Relaxed structures from a DFT study of Sb on In's site beside a vacancy of Se in free-standing monolayer InSe

They can include metastable forms and reference structures, such as a clean host or a free molecule. Learned potentials proposed many of the starting structures, and made any amorphous part.

A slab (In71SbSe71, charge -1, net moment 1 μB), relaxed in rev-vdW-DF2:
143
Lattice="24.2958 0 0 -12.1479 21.0408 0 0 0 21" pbc="T T F"
Se -2.056 5.935 7.633
Se 20.172 2.286 7.73
Se -0.012 2.419 7.739
Se 2.054 5.927 7.656
Se 4.11 2.281 7.76
Se 8.119 2.325 7.818
Se 12.142 2.333 7.815
Se 16.164 2.325 7.809
Se 6.092 5.854 7.797
Se 10.129 5.856 7.819
Se 14.16 5.857 7.814
Se 18.199 5.857 7.785
Se -4.078 9.388 7.802
Se 0.001 9.388 7.771
Se 4.077 9.386 7.81
Se 8.113 9.383 7.837
Se 12.145 9.386 7.847
Se 16.179 9.385 7.829
Se -2.035 12.879 7.827
Se 2.036 12.878 7.83
Se 0 16.367 7.848
Se -2.029 19.862 7.843
Se 2.023 19.862 7.841
Se -6.102 12.899 7.865
Se 6.102 12.899 7.871
Se 10.135 12.91 7.895
Se 14.159 12.91 7.893
Se -8.148 16.436 7.933
Se -4.071 16.378 7.875
Se 4.071 16.377 7.873
Se 8.148 16.435 7.931
Se 12.152 16.44 7.947
Se -6.099 19.871 7.882
Se 6.091 19.871 7.87
Se -10.22 19.985 8.145
Se 10.212 19.987 8.128
In 2.08 3.582 8.956
In 22.186 3.598 8.95
In -4.039 7.018 9.043
In -0.007 7.001 8.979
In 12.146 0 9.118
In 16.2 -0.002 9.125
In 6.072 3.5 9.073
In 10.125 3.511 9.106
In 14.162 3.512 9.101
In 18.217 3.501 9.056
In 4.039 7.019 9.056
In 8.1 7.028 9.101
In 12.146 7.033 9.113
In 16.191 7.03 9.092
In -6.087 10.544 9.122
In -2.028 10.523 9.084
In 2.026 10.523 9.088
In 6.085 10.544 9.13
In 10.125 10.555 9.146
In 14.168 10.555 9.143
In -4.053 14.034 9.144
In 0 14.024 9.124
In 4.053 14.036 9.147
In -2.028 17.532 9.143
In 2.027 17.532 9.142
In -4.057 21.037 9.133
In 20.203 0.06 9.232
In -8.111 14.08 9.183
In 8.112 14.082 9.187
In 12.148 14.094 9.202
In -6.085 17.554 9.197
In 6.084 17.557 9.19
In 4.086 0.05 9.259
In -10.15 17.581 9.326
In 10.154 17.586 9.309
In -0.01 0.318 9.404
In 2.033 3.259 11.772
In 22.256 3.253 11.754
In -0.003 6.883 11.791
In 6.09 3.488 11.881
In 10.128 3.506 11.911
In 14.16 3.508 11.906
In 18.198 3.492 11.863
In 4.002 6.916 11.867
In 20.298 6.909 11.854
In 8.093 7.017 11.907
In 12.146 7.025 11.92
In 16.199 7.019 11.898
In -6.054 10.486 11.928
In -2.013 10.46 11.889
In 2.013 10.462 11.893
In 6.057 10.492 11.937
In 14.175 10.539 11.949
In 0.001 13.99 11.932
In 2.022 17.516 11.949
In -4.042 21.025 11.942
In 0.001 21.035 11.925
In 4.043 21.029 11.935
In 10.119 10.539 11.953
In -8.087 14.045 11.992
In -4.035 13.996 11.951
In 4.038 13.999 11.953
In 8.095 14.055 11.996
In 12.148 14.085 12.012
In -6.067 17.526 12.007
In -2.019 17.514 11.95
In 6.071 17.531 11.999
In 8.087 21.022 12.04
In -10.129 17.631 12.128
In 10.149 17.639 12.11
In -8.097 21.001 12.068
Sb -0.014 1.186 12.151
Se -1.977 5.642 13.068
Se 1.975 5.652 13.074
Se -0.001 9.221 13.127
Se 8.115 2.341 13.201
Se 12.146 2.339 13.207
Se 16.176 2.345 13.191
Se 4.102 2.371 13.221
Se 20.182 2.379 13.208
Se 6.067 5.833 13.167
Se 10.12 5.848 13.198
Se 14.175 5.849 13.194
Se 18.227 5.834 13.152
Se -4.021 9.259 13.163
Se 4.023 9.267 13.173
Se 8.094 9.342 13.222
Se 16.201 9.341 13.215
Se 12.148 9.354 13.226
Se -6.053 12.816 13.236
Se -2.01 12.788 13.21
Se 2.013 12.791 13.212
Se 6.059 12.827 13.24
Se 0.003 16.326 13.229
Se 4.028 16.332 13.25
Se -2.006 19.86 13.226
Se 2.012 19.862 13.223
Se 10.12 12.861 13.266
Se 14.177 12.86 13.263
Se -4.021 16.327 13.252
Se -8.068 16.353 13.316
Se 8.083 16.374 13.309
Se -6.007 19.856 13.296
Se 6.016 19.863 13.285
Se -10.147 19.961 13.296
Se 10.164 19.997 13.259
Se 12.147 16.375 13.367

A slab (In127SbSe127, charge -1, net moment 1 μB), relaxed in r2SCAN+rVV10:
255
Lattice="32.0571 0 0 -16.0285 27.7622 0 0 0 21" pbc="T T F"
Se -2.034 5.862 7.629
Se 27.975 2.254 7.738
Se 2.031 5.847 7.659
Se 4.065 2.247 7.779
Se 8.04 2.289 7.832
Se 12.03 2.302 7.829
Se 16.023 2.306 7.823
Se 20.016 2.303 7.817
Se 24.004 2.291 7.814
Se -0.014 2.388 7.767
Se 6.027 5.777 7.797
Se 10.029 5.782 7.817
Se 14.026 5.788 7.825
Se 18.022 5.79 7.819
Se 22.019 5.785 7.803
Se 26.024 5.785 7.778
Se -4.032 9.277 7.781
Se 0.001 9.279 7.757
Se 4.029 9.27 7.793
Se 8.028 9.267 7.82
Se 12.028 9.271 7.838
Se 16.025 9.274 7.839
Se 20.023 9.274 7.829
Se 24.024 9.272 7.805
Se -6.027 12.745 7.833
Se -2.009 12.742 7.808
Se 2.011 12.74 7.813
Se 6.026 12.741 7.842
Se 0.002 16.203 7.849
Se -2.006 26.591 7.847
Se 2 26.59 7.843
Se 10.029 12.749 7.862
Se 14.028 12.754 7.871
Se 18.024 12.755 7.867
Se 22.025 12.752 7.853
Se -8.031 16.22 7.882
Se -4.017 16.207 7.859
Se 4.019 16.206 7.863
Se 8.032 16.219 7.888
Se 12.034 16.228 7.9
Se 16.027 16.233 7.905
Se 20.022 16.23 7.897
Se -10.042 19.7 7.926
Se -6.025 19.674 7.894
Se -2.008 19.665 7.872
Se 2.01 19.664 7.873
Se 6.027 19.673 7.894
Se 10.047 19.702 7.929
Se -8.039 23.142 7.924
Se -4.016 23.126 7.879
Se 0 23.124 7.865
Se 4.016 23.126 7.876
Se 8.04 23.141 7.916
Se -10.041 26.595 7.914
Se -6.013 26.588 7.869
Se 6.007 26.588 7.859
Se 10.032 26.596 7.894
Se 14.038 19.714 7.955
Se 18.021 19.714 7.954
Se -12.068 23.199 7.981
Se 12.072 23.199 7.973
Se 16.035 23.201 7.993
Se -14.123 26.709 8.194
Se 14.113 26.712 8.17
In 29.958 3.558 8.94
In 2.061 3.537 8.955
In 26.036 3.457 9.045
In -3.998 6.937 9.02
In -0.008 6.918 8.96
In 3.996 6.933 9.039
In -2.007 10.406 9.048
In 20.032 -0.002 9.111
In 6.011 3.454 9.072
In 10.024 3.466 9.099
In 14.025 3.471 9.099
In 18.024 3.472 9.093
In 22.022 3.469 9.084
In 8.016 6.939 9.08
In 12.021 6.946 9.098
In 20.03 6.949 9.088
In 24.034 6.944 9.063
In 16.025 6.951 9.1
In 2.005 10.404 9.055
In 6.015 10.413 9.094
In 10.019 10.421 9.113
In 14.025 10.428 9.123
In 18.028 10.428 9.119
In 22.033 10.423 9.102
In 26.037 10.416 9.082
In -8.021 13.894 9.131
In -4.009 13.879 9.107
In 0 13.874 9.097
In 4.009 13.879 9.114
In 8.019 13.894 9.14
In 20.03 13.906 9.147
In -2.004 17.346 9.135
In 2.006 17.346 9.137
In 0.001 20.815 9.145
In -2.006 24.286 9.136
In 2.006 24.286 9.134
In -8.02 27.754 9.145
In -4.008 27.758 9.121
In -0.002 27.758 9.109
In 8.015 27.757 9.129
In 27.999 0.06 9.239
In 12.025 13.906 9.153
In 16.027 13.91 9.156
In -10.029 17.376 9.177
In -6.015 17.356 9.155
In 6.016 17.357 9.16
In 10.03 17.378 9.18
In 14.029 17.389 9.195
In 18.027 17.388 9.194
In -8.022 20.831 9.193
In -4.01 20.818 9.159
In 4.012 20.818 9.159
In 8.024 20.833 9.191
In -12.033 20.875 9.23
In 12.038 20.88 9.23
In 16.03 20.888 9.25
In -10.032 24.311 9.233
In -6.016 24.289 9.167
In 6.017 24.29 9.159
In 10.033 24.316 9.218
In 4.049 0.046 9.274
In 14.057 24.335 9.339
In -0.012 0.312 9.424
In 18.006 24.327 9.36
In 2.039 3.252 11.745
In 30.002 3.258 11.717
In 26.017 3.455 11.832
In -0.005 6.813 11.751
In 3.958 6.84 11.828
In 28.1 6.839 11.81
In 24.044 6.939 11.846
In -1.995 10.35 11.832
In 1.992 10.349 11.838
In 12.033 -0.001 11.906
In 16.03 0 11.894
In 20.028 0.001 11.896
In 6.029 3.448 11.858
In 10.03 3.468 11.883
In 14.027 3.473 11.884
In 18.026 3.475 11.877
In 22.02 3.472 11.867
In 8.007 6.935 11.863
In 12.018 6.943 11.883
In 16.027 6.947 11.884
In 20.036 6.945 11.873
In 5.992 10.367 11.879
In 10.011 10.409 11.898
In 14.022 10.418 11.908
In 18.032 10.418 11.903
In 22.043 10.409 11.887
In 26.063 10.366 11.867
In -3.996 13.845 11.893
In 0 13.839 11.883
In 3.996 13.847 11.899
In -8.002 13.863 11.916
In 8.003 13.867 11.925
In 12.019 13.889 11.938
In 16.028 13.894 11.942
In 20.038 13.888 11.932
In -6.001 17.332 11.94
In -1.998 17.326 11.92
In 2.002 17.327 11.922
In 6.004 17.337 11.944
In -4 20.807 11.944
In 0.003 20.806 11.93
In 4.005 20.81 11.944
In -1.998 24.285 11.922
In 2.003 24.286 11.919
In 6.006 24.289 11.944
In -8.001 27.749 11.932
In 8.005 27.757 11.917
In -10.01 17.351 11.962
In 10.016 17.361 11.966
In 14.024 17.377 11.98
In 18.034 17.374 11.978
In -8.003 20.813 11.977
In 8.009 20.82 11.975
In -12.013 20.852 12.016
In 12.027 20.87 12.018
In 16.031 20.885 12.039
In -10.011 24.296 12.022
In -5.999 24.285 11.952
In 10.02 24.306 12.006
In 12.012 27.752 12.025
Sb -0.027 1.253 12.112
In -14.025 24.385 12.14
In 14.057 24.406 12.117
In -12.021 27.723 12.061
Se -1.961 5.604 13.029
Se 1.951 5.608 13.036
Se 24.011 2.332 13.148
Se 6.003 5.776 13.117
Se 22.04 5.79 13.137
Se 26.049 5.78 13.095
Se -0.003 9.133 13.063
Se -3.984 9.17 13.097
Se 3.979 9.172 13.11
Se 24.046 9.24 13.147
Se -1.995 12.656 13.142
Se 1.994 12.657 13.145
Se 8.041 2.325 13.166
Se 12.036 2.32 13.169
Se 16.029 2.319 13.161
Se 20.02 2.323 13.159
Se 4.06 2.355 13.191
Se 27.979 2.369 13.173
Se 10.015 5.788 13.15
Se 14.025 5.789 13.158
Se 18.032 5.789 13.152
Se 8.008 9.24 13.159
Se 12.018 9.251 13.171
Se 16.029 9.253 13.173
Se 20.038 9.251 13.162
Se -5.994 12.678 13.163
Se 5.995 12.68 13.171
Se 10.012 12.712 13.194
Se 14.023 12.72 13.203
Se 18.034 12.719 13.2
Se 22.045 12.71 13.185
Se 0.001 16.147 13.18
Se -8 16.166 13.211
Se -3.993 16.151 13.19
Se 3.997 16.154 13.194
Se 8.006 16.174 13.216
Se 12.017 16.19 13.234
Se 16.029 16.194 13.238
Se 20.041 16.187 13.23
Se -5.988 19.638 13.229
Se -1.993 19.637 13.205
Se 1.999 19.638 13.206
Se 5.996 19.645 13.23
Se -3.984 23.123 13.214
Se 0.004 23.125 13.198
Se 3.994 23.128 13.21
Se 7.989 23.132 13.244
Se -5.975 26.609 13.204
Se -1.99 26.606 13.183
Se 1.997 26.608 13.179
Se 5.984 26.615 13.193
Se 14.075 26.751 13.222
Se -9.999 19.649 13.255
Se 10.01 19.664 13.253
Se 14.022 19.673 13.276
Se 18.039 19.67 13.274
Se -11.983 23.131 13.323
Se -7.976 23.121 13.252
Se 12.007 23.165 13.309
Se -9.941 26.607 13.282
Se 9.955 26.618 13.264
Se -14.04 26.693 13.275
Se 16.029 23.152 13.371

A slab (In71SbSe71, charge -2), relaxed in rev-vdW-DF2:
143
Lattice="24.2958 0 0 -12.1479 21.0408 0 0 0 21" pbc="T T F"
Se -2.048 5.938 7.575
Se 2.047 5.938 7.573
Se 4.101 2.267 7.731
Se 20.194 2.267 7.734
Se 0 9.399 7.732
Se 8.117 2.324 7.782
Se 12.148 2.334 7.777
Se 16.179 2.324 7.785
Se 0 2.415 7.835
Se 6.086 5.848 7.754
Se 18.209 5.847 7.756
Se 10.13 5.855 7.773
Se 14.166 5.855 7.774
Se -4.079 9.396 7.758
Se 4.079 9.396 7.758
Se 8.117 9.386 7.79
Se 12.148 9.388 7.807
Se 16.179 9.386 7.79
Se -6.108 12.91 7.833
Se -2.038 12.894 7.789
Se 2.039 12.894 7.79
Se 6.108 12.911 7.835
Se 0.001 16.378 7.817
Se -2.032 19.866 7.81
Se 2.033 19.866 7.812
Se 10.142 12.922 7.875
Se 14.153 12.922 7.874
Se -4.085 16.391 7.857
Se 4.087 16.392 7.861
Se -8.167 16.457 7.941
Se 8.168 16.458 7.948
Se -6.12 19.877 7.884
Se 6.121 19.877 7.89
Se 12.147 16.468 7.987
Se -10.269 20.021 8.256
Se 10.269 20.022 8.259
In 0 6.991 8.924
In 6.05 3.487 9.037
In 18.246 3.487 9.04
In 2.118 3.631 8.995
In 22.178 3.63 8.997
In -4.017 7.014 8.995
In 4.017 7.014 8.993
In -2.03 10.531 9.039
In 2.029 10.531 9.039
In 8.084 0 9.105
In 12.148 0.002 9.08
In 16.212 0 9.11
In 10.123 3.508 9.063
In 14.173 3.508 9.064
In 8.093 7.025 9.05
In 12.148 7.03 9.067
In 16.203 7.025 9.052
In -6.085 10.548 9.081
In 6.085 10.548 9.081
In 10.126 10.558 9.106
In 14.17 10.558 9.106
In -4.058 14.043 9.113
In 0 14.031 9.085
In 4.058 14.043 9.115
In -2.031 17.539 9.113
In 2.032 17.539 9.115
In -8.114 14.092 9.163
In 8.114 14.091 9.167
In 12.148 14.109 9.2
In -6.098 17.565 9.198
In 6.097 17.565 9.205
In 4.075 0.074 9.289
In 20.223 0.075 9.294
In -10.155 17.602 9.384
In 10.157 17.604 9.388
In 0.001 0.406 9.627
In 0 6.897 11.745
In 1.941 3.296 11.788
In 22.355 3.297 11.79
In 6.057 3.472 11.845
In 18.239 3.473 11.848
In -3.984 6.915 11.807
In 3.983 6.914 11.806
In -2.017 10.471 11.843
In 2.016 10.471 11.843
In 10.124 3.503 11.866
In 14.172 3.503 11.868
In 8.085 7.009 11.854
In 12.148 7.018 11.874
In 16.21 7.009 11.855
In -6.051 10.482 11.885
In 6.05 10.481 11.885
In 10.118 10.531 11.912
In 14.177 10.531 11.912
In -4.037 13.999 11.919
In 0 13.995 11.892
In 4.037 13.999 11.921
In -2.02 17.52 11.919
In 2.02 17.521 11.921
In -4.041 21.027 11.913
In 0 21.036 11.886
In 4.04 21.027 11.917
In -8.077 14.027 11.969
In 8.077 14.028 11.973
In 12.148 14.081 12.008
In -6.073 17.532 12.008
In 6.073 17.532 12.015
In -8.119 21.003 12.103
In 8.118 21.004 12.107
In -10.109 17.611 12.186
In 10.109 17.611 12.189
Sb 0 1.257 12.393
Se -1.976 5.715 13.068
Se 1.975 5.714 13.068
Se 6.057 5.838 13.106
Se 10.117 5.848 13.149
Se 18.239 5.839 13.108
Se 0 9.245 13.073
Se -4.021 9.269 13.119
Se 4.021 9.267 13.118
Se 8.115 2.349 13.159
Se 12.147 2.343 13.164
Se 4.082 2.398 13.207
Se 16.18 2.35 13.162
Se 20.214 2.4 13.21
Se 14.178 5.849 13.15
Se 8.09 9.332 13.171
Se 12.148 9.343 13.183
Se 16.205 9.333 13.171
Se -6.041 12.798 13.206
Se -2.009 12.795 13.171
Se 2.008 12.794 13.172
Se 6.04 12.797 13.208
Se 10.112 12.837 13.239
Se 14.184 12.838 13.238
Se -4.01 16.324 13.225
Se -0.001 16.327 13.195
Se 4.009 16.324 13.229
Se -1.999 19.864 13.194
Se 1.997 19.865 13.196
Se -8.032 16.298 13.325
Se 8.033 16.298 13.33
Se -5.977 19.862 13.288
Se 5.976 19.863 13.293
Se 12.149 16.335 13.399
Se -10.034 19.867 13.423
Se 10.032 19.867 13.427

A slab (In127SbSe127, charge -2), relaxed in r2SCAN+rVV10:
255
Lattice="32.0571 0 0 -16.0285 27.7622 0 0 0 21" pbc="T T F"
Se -2.029 5.859 7.581
Se 2.028 5.859 7.579
Se -4.035 9.277 7.747
Se 0 9.284 7.721
Se 4.034 9.278 7.746
Se 4.061 2.231 7.759
Se 27.995 2.23 7.762
Se 8.039 2.289 7.811
Se 12.033 2.306 7.809
Se 16.029 2.31 7.811
Se 20.025 2.306 7.812
Se 24.018 2.289 7.817
Se 6.025 5.77 7.767
Se 10.032 5.78 7.793
Se 14.03 5.788 7.811
Se 18.028 5.788 7.812
Se 22.026 5.779 7.796
Se 26.032 5.769 7.771
Se 8.033 9.265 7.784
Se 12.033 9.268 7.816
Se 16.029 9.27 7.826
Se 20.024 9.267 7.817
Se 24.024 9.263 7.786
Se -6.031 12.745 7.799
Se -2.013 12.747 7.764
Se 2.013 12.748 7.764
Se 6.031 12.745 7.799
Se 10.035 12.748 7.831
Se 22.022 12.747 7.831
Se -8.039 16.222 7.847
Se -4.023 16.212 7.815
Se 0 16.21 7.8
Se 4.023 16.213 7.816
Se 8.039 16.223 7.848
Se -2.012 19.674 7.827
Se 2.012 19.674 7.828
Se -4.023 23.136 7.847
Se 0 23.134 7.83
Se 4.024 23.136 7.849
Se -6.019 26.594 7.845
Se -2.005 26.598 7.822
Se 2.006 26.598 7.824
Se 6.019 26.594 7.849
Se 0 2.378 7.865
Se 14.033 12.751 7.851
Se 18.025 12.751 7.851
Se 12.041 16.232 7.88
Se 16.028 16.236 7.895
Se 20.015 16.231 7.88
Se -10.054 19.709 7.906
Se -6.036 19.683 7.858
Se 6.036 19.683 7.86
Se 10.054 19.709 7.908
Se -8.059 23.154 7.913
Se 8.058 23.154 7.917
Se -10.063 26.6 7.929
Se 10.062 26.6 7.933
Se 14.045 19.724 7.955
Se 18.011 19.724 7.954
Se -12.092 23.218 8.006
Se 12.09 23.218 8.008
Se 16.028 23.227 8.051
Se -14.174 26.747 8.322
Se 14.173 26.747 8.325
In 0 6.9 8.912
In 2.1 3.584 8.982
In 29.957 3.584 8.984
In -3.974 6.926 8.989
In 3.974 6.926 8.986
In 8.006 6.934 9.048
In -2.007 10.406 9.008
In 2.007 10.406 9.008
In 0 13.877 9.047
In 12.014 -0.003 9.096
In 5.99 3.441 9.051
In 26.067 3.441 9.055
In 10.017 3.463 9.078
In 14.025 3.469 9.084
In 18.032 3.469 9.086
In 22.04 3.463 9.083
In 12.017 6.942 9.079
In 16.029 6.947 9.09
In 20.04 6.942 9.081
In 24.051 6.933 9.052
In 6.016 10.412 9.052
In 10.018 10.417 9.083
In 14.026 10.425 9.105
In 18.032 10.425 9.105
In 22.039 10.417 9.084
In 26.041 10.412 9.054
In -8.021 13.895 9.098
In -4.01 13.881 9.065
In 4.01 13.882 9.064
In 8.021 13.896 9.098
In 12.026 13.906 9.127
In 16.029 13.912 9.14
In 20.031 13.906 9.127
In -10.032 17.384 9.149
In -6.02 17.362 9.113
In -2.007 17.351 9.086
In 2.007 17.352 9.086
In 6.02 17.362 9.114
In -4.016 20.824 9.117
In 0 20.82 9.1
In 4.016 20.824 9.119
In -6.026 24.296 9.142
In -2.009 24.29 9.104
In 2.009 24.29 9.106
In 6.026 24.296 9.146
In -8.031 27.758 9.132
In 0 27.759 9.09
In 4.014 27.759 9.1
In 8.031 27.757 9.137
In 10.032 17.384 9.15
In 14.031 17.398 9.185
In 18.026 17.398 9.184
In -8.031 20.84 9.168
In 8.031 20.84 9.171
In -12.041 20.887 9.226
In 12.04 20.887 9.228
In -10.047 24.323 9.249
In 4.036 0.07 9.318
In 28.02 0.07 9.322
In 16.028 20.904 9.269
In 10.047 24.323 9.252
In -14.06 24.352 9.433
In 14.059 24.351 9.434
In 0 0.407 9.673
In 0 6.831 11.711
In 1.95 3.304 11.75
In 30.109 3.302 11.752
In 5.993 3.436 11.837
In 26.065 3.436 11.842
In -3.942 6.849 11.779
In 3.942 6.849 11.776
In 7.996 6.931 11.83
In 24.061 6.931 11.834
In -5.989 10.371 11.837
In -1.997 10.363 11.79
In 1.997 10.363 11.79
In 5.989 10.371 11.836
In 0 13.846 11.832
In -3.995 13.85 11.849
In 3.995 13.85 11.849
In 12.031 0 11.88
In 16.028 0 11.875
In 20.025 0 11.884
In 10.018 3.467 11.861
In 14.025 3.472 11.868
In 18.032 3.472 11.869
In 22.039 3.467 11.865
In 12.012 6.94 11.863
In 16.028 6.944 11.874
In 20.045 6.94 11.865
In 10.007 10.405 11.867
In 14.022 10.414 11.889
In 18.035 10.414 11.889
In 22.05 10.405 11.868
In -7.998 13.861 11.882
In 7.998 13.861 11.882
In 12.016 13.885 11.911
In 16.029 13.892 11.924
In 20.041 13.885 11.911
In -10.005 17.344 11.933
In -6.001 17.335 11.897
In -2 17.33 11.87
In 1.999 17.33 11.87
In 6.001 17.335 11.899
In 10.005 17.343 11.934
In -4.002 20.811 11.902
In -0.001 20.808 11.885
In 4.001 20.81 11.904
In -6.003 24.29 11.926
In -2.001 24.287 11.889
In 2 24.287 11.891
In 6.002 24.29 11.93
In -8.003 27.753 11.918
In 8.002 27.752 11.923
In 14.023 17.37 11.968
In 18.034 17.371 11.968
In -12.003 20.836 12.011
In -8.005 20.816 11.953
In 8.005 20.815 11.955
In 12.003 20.836 12.013
In -10.022 24.304 12.038
In 10.021 24.303 12.042
In 16.029 20.883 12.056
In -12.045 27.73 12.108
In 12.045 27.729 12.111
In -14.009 24.363 12.211
In 14.009 24.362 12.212
Sb 0.002 1.344 12.383
Se -1.955 5.679 13.033
Se 1.956 5.679 13.032
Se 0 9.165 13.013
Se 8.035 2.333 13.143
Se 12.032 2.321 13.145
Se 16.028 2.318 13.146
Se 20.024 2.321 13.149
Se 24.022 2.333 13.148
Se 5.99 5.787 13.071
Se 10.007 5.792 13.125
Se 14.022 5.789 13.141
Se 18.035 5.789 13.142
Se 22.05 5.792 13.128
Se 26.068 5.787 13.075
Se -3.982 9.19 13.064
Se 3.982 9.19 13.063
Se 8.002 9.242 13.122
Se 24.055 9.243 13.124
Se 12.014 9.251 13.147
Se 20.043 9.252 13.148
Se -5.989 12.685 13.128
Se -1.993 12.672 13.099
Se 1.993 12.672 13.098
Se 5.989 12.685 13.127
Se -3.991 16.157 13.144
Se -0.001 16.154 13.13
Se 3.99 16.156 13.145
Se 4.034 2.389 13.182
Se 28.025 2.389 13.185
Se 16.028 9.253 13.158
Se 10.005 12.709 13.16
Se 14.02 12.716 13.181
Se 18.037 12.717 13.181
Se 22.052 12.71 13.16
Se -7.99 16.161 13.177
Se 7.99 16.161 13.178
Se 12.008 16.179 13.21
Se 16.029 16.183 13.226
Se 20.049 16.179 13.209
Se -9.98 19.625 13.237
Se -5.982 19.636 13.19
Se -1.994 19.637 13.159
Se 1.992 19.637 13.16
Se 5.981 19.635 13.192
Se 9.98 19.625 13.239
Se -7.963 23.115 13.234
Se -3.983 23.12 13.179
Se -0.001 23.121 13.162
Se 3.981 23.12 13.182
Se 7.962 23.115 13.238
Se -5.965 26.61 13.183
Se -1.991 26.604 13.157
Se 1.99 26.604 13.159
Se 5.964 26.609 13.187
Se 14.01 19.65 13.273
Se 18.047 19.65 13.273
Se -11.946 23.076 13.349
Se -9.912 26.614 13.287
Se 9.912 26.613 13.292
Se 11.946 23.076 13.352
Se 16.029 23.112 13.421
Se -13.919 26.594 13.421
Se 13.924 26.595 13.418
